Relaxed structures: P4/nmm SnO(001) on F-43m BN(100)

1 cell of SnO(001) on 2 of BN(100), with [010] along [001]; the film is strained by −4.9% and −4.9% in the plane and +4.7% along its normal. The learned potential PET-MAD placed the film on the substrate, for up to three pairs of terminations. DFT then relaxed up to 6 Å on each side of the interface, with the rest of the substrate held and the rest of the film rigid, and the same atoms of each slab alone.

The interface (16 B, 16 N, 10 O and 10 Sn atoms), relaxed in r2SCAN+rVV10:
52
Lattice="2.5531 2.5531 0 -2.5531 2.5531 0 0 0 51.2" pbc="T T F"
N -0.002 3.834 6.559
B -0.996 3.83 7.513
B 0.99 3.831 7.513
N -1.277 2.553 8.338
N 1.275 2.553 8.338
B 0 0.021 9.262
B 0 2.533 9.263
N -0.001 3.83 10.143
N -0.001 1.276 10.153
B -1.276 1.276 11.052
B 1.276 1.276 11.052
N -1.277 2.553 11.955
N 1.277 2.553 11.955
B 0 0 12.857
B 0 2.553 12.857
N 0 1.276 13.76
N 0 3.83 13.76
B -1.276 1.276 14.663
B 1.276 1.276 14.663
N -1.277 2.553 15.565
N 1.277 2.553 15.565
B 0 0 16.468
B 0 2.553 16.468
N -0.001 1.276 17.372
N 0 3.829 17.368
B -1.267 3.829 18.27
B 1.266 3.829 18.271
N 1.277 2.546 19.178
N -1.276 2.559 19.179
B 0.003 0.158 20.044
B 0.003 2.397 20.047
N -0.018 1.274 20.963
Sn 0.496 3.826 22.075
O 1.674 2.538 23.272
O -0.879 2.559 23.272
Sn 0.405 1.272 24.458
Sn 0.398 3.824 27.035
O -0.88 2.547 28.247
O 1.674 2.546 28.248
Sn 0.398 1.27 29.461
Sn 0.398 3.824 32.028
O -0.88 2.547 33.24
O 1.674 2.546 33.24
Sn 0.398 1.27 34.454
Sn 0.398 3.824 37.02
O -0.88 2.547 38.232
O 1.674 2.546 38.233
Sn 0.398 1.27 39.446
Sn 0.395 3.833 42.248
O -0.883 2.556 43.458
O 1.67 2.556 43.459
Sn 0.395 1.28 44.685

The strained slab of P4/nmm SnO(001) alone (10 O and 10 Sn atoms), relaxed in r2SCAN+rVV10:
20
Lattice="2.5531 2.5531 0 -2.5531 2.5531 0 0 0 36" pbc="T T F"
Sn 0.405 3.811 6.605
O -0.872 2.535 7.822
O 1.681 2.535 7.822
Sn 0.405 1.258 9.036
Sn 0.407 3.807 11.791
O -0.87 2.53 13.003
O 1.683 2.53 13.004
Sn 0.407 1.254 14.217
Sn 0.407 3.807 16.784
O -0.87 2.53 17.996
O 1.683 2.53 17.996
Sn 0.407 1.254 19.21
Sn 0.407 3.807 21.776
O -0.87 2.53 22.988
O 1.683 2.53 22.989
Sn 0.407 1.254 24.202
Sn 0.405 3.817 27.004
O -0.874 2.54 28.213
O 1.679 2.54 28.215
Sn 0.404 1.263 29.441

The interface (16 B, 16 N, 10 O and 10 Sn atoms), relaxed in r2SCAN+rVV10:
52
Lattice="2.5531 2.5531 0 -2.5531 2.5531 0 0 0 51.2" pbc="T T F"
B 2.55 2.555 6.716
N -0.001 1.27 7.1
N -0.001 3.839 7.097
B -1.276 1.277 8.004
B 1.276 1.277 8.004
N -1.264 2.553 8.912
N 1.264 2.553 8.911
B 0 0 9.818
B 0.001 2.554 9.818
N 0 1.276 10.708
N 0 3.83 10.708
B -1.276 1.276 11.611
B 1.276 1.276 11.611
N -1.277 2.553 12.513
N 1.277 2.553 12.513
B 0 0 13.416
B 0 2.553 13.416
N 0 1.276 14.318
N 0 3.83 14.318
B -1.276 1.276 15.221
B 1.276 1.276 15.221
N -1.277 2.553 16.124
N 1.277 2.553 16.124
B 0 2.556 17.025
B 0 5.104 17.023
N 0 1.265 17.924
N 0 3.838 17.929
B -1.257 1.29 18.836
B 1.257 1.29 18.836
N -1.241 2.538 19.734
N 1.241 2.538 19.734
B 0 2.78 20.304
Sn 0 4.365 21.858
O -1.308 2.966 23.088
O 1.308 2.966 23.088
Sn 0 1.7 24.286
Sn 0 4.268 26.845
O -1.277 2.991 28.057
O 1.276 2.991 28.058
Sn 0.001 1.715 29.271
Sn 0 4.268 31.837
O -1.277 2.991 33.05
O 1.276 2.991 33.05
Sn 0.001 1.715 34.263
Sn 0 4.268 36.83
O -1.277 2.991 38.042
O 1.276 2.991 38.042
Sn 0.001 1.715 39.256
Sn -0.002 4.278 42.057
O -1.281 3.001 43.267
O 1.273 3.001 43.269
Sn -0.003 1.724 44.495
